Relaxed surfaces of GaAlK2Te4 (I-42m)

Miller indices refer to the conventional cell with roughly a = 8.7 Å, c = 6.8 Å. A slab's termination, or an adsorbate's site, needn't be the most stable one. Unless it was free, the lattice is the bulk crystal's, which may come from another functional.

A (110) slab (3 Al, 3 Ga, 6 K and 12 Te atoms), relaxed in r2SCAN+rVV10:
24
Lattice="6.9403 0 0 3.4701 6.0366 0 0 0 33.6699" pbc="T T F"
K 6.937 3 8.108
Te 8.672 6.029 8.767
Al 3.477 0.01 10.79
Te 1.741 1.988 10.805
Te 5.203 4.051 10.808
Ga 3.468 6.028 10.799
Te 5.202 0.003 12.793
K 3.47 3.022 13.821
K 6.94 3.022 13.811
Te 1.734 0.003 14.832
Ga 3.47 0.004 16.835
Al 6.941 0.004 16.835
Te 5.208 2.005 16.835
Te 8.677 4.039 16.835
Te 1.734 0.003 18.838
K 3.47 3.022 19.849
K 6.94 3.022 19.859
Te 5.202 0.003 20.877
Al 3.477 0.01 22.88
Te 1.741 1.988 22.864
Te 5.203 4.051 22.862
Ga 3.468 6.028 22.871
Te 8.672 6.029 24.902
K 6.937 3 25.561

A (110) slab (3 Al, 3 Ga, 6 K and 12 Te atoms), relaxed in r2SCAN+rVV10 with the first 11 atoms held:
24
Lattice="6.9403 0 0 3.4701 6.0366 0 0 0 32.6541" pbc="T T F"
Te 5.203 0 12.801
K 3.47 3.018 13.817
K 6.94 3.018 13.817
Te 1.733 0 14.832
Al 0 0 16.835
Ga 3.47 0 16.835
Te 5.207 2.003 16.835
Te 8.677 4.034 16.835
Te 1.733 0 18.838
K 3.47 3.018 19.853
K 6.94 3.018 19.853
K 6.989 2.862 8.123
K 3.519 3.175 8.123
Te 5.068 0 8.588
Ga 0.01 0 10.789
Al 3.52 0 10.803
Te 1.829 2.022 10.811
Te 5.3 4.015 10.811
Te 5.215 0 20.738
Ga 0.016 0 22.795
Al 3.477 0 22.776
Te 1.746 1.995 22.828
Te 5.216 4.041 22.828
Te 5.213 0 24.722

A (110) slab (3 Al, 3 Ga, 6 K and 12 Te atoms), relaxed in r2SCAN+rVV10 with the first 11 atoms held:
24
Lattice="6.9403 0 0 3.4701 6.0366 0 0 0 32.6541" pbc="T T F"
Te 5.203 0 12.801
K 3.47 3.018 13.817
K 6.94 3.018 13.817
Te 1.733 0 14.832
Al 0 0 16.835
Ga 3.47 0 16.835
Te 5.207 2.003 16.835
Te 8.677 4.034 16.835
Te 1.733 0 18.838
K 3.47 3.018 19.853
K 6.94 3.018 19.853
K 6.928 2.659 8.233
K 3.458 3.378 8.233
Te 4.752 0 8.365
Ga 0.021 0 10.785
Al 3.525 0 10.764
Te 1.856 2.037 10.88
Te 5.326 4 10.88
Te 5.212 0 20.757
Ga 0.002 0 22.808
Al 3.483 0 22.794
Te 1.741 1.988 22.847
Te 5.211 4.048 22.847
Te 5.212 0 24.748

A (301) slab (4 Al, 4 Ga, 8 K and 16 Te atoms), relaxed in r2SCAN+rVV10 with the first 14 atoms held:
32
Lattice="8.5371 0 0 4.2685 11.2515 0 0 0 26.0792" pbc="T T F"
Ga 0 0 11.064
K 4.269 0 11.064
Te 9.953 5.352 11.728
Te 11.39 9.107 11.716
K 4.269 3.211 12.381
Al 8.537 3.211 12.381
Te 1.416 1.07 13.033
Te 7.121 8.566 13.046
K 4.269 6.421 13.697
Ga 8.537 6.421 13.697
Te 7.121 4.277 14.348
Te 5.685 0.522 14.361
K 4.269 9.632 15.014
Al 8.537 9.632 15.014
Te 2.78 7.03 7.805
K 8.667 4.24 8.335
Te 3.071 2.609 8.869
Ga 3.771 4.958 8.966
Te 5.664 10.244 9.047
Al 4.284 8.134 9.712
K 8.516 7.949 9.822
Te 5.709 5.959 10.366
Te 7.084 2.119 10.465
Te 9.998 7.519 15.607
Te 2.832 3.681 15.699
K 8.572 1.686 16.279
Ga 4.257 1.498 16.368
Te 7.151 10.643 17.033
Al 4.811 4.649 17.055
Te 5.44 7.021 17.202
K 8.417 5.443 17.758
Te 5.779 2.606 18.272
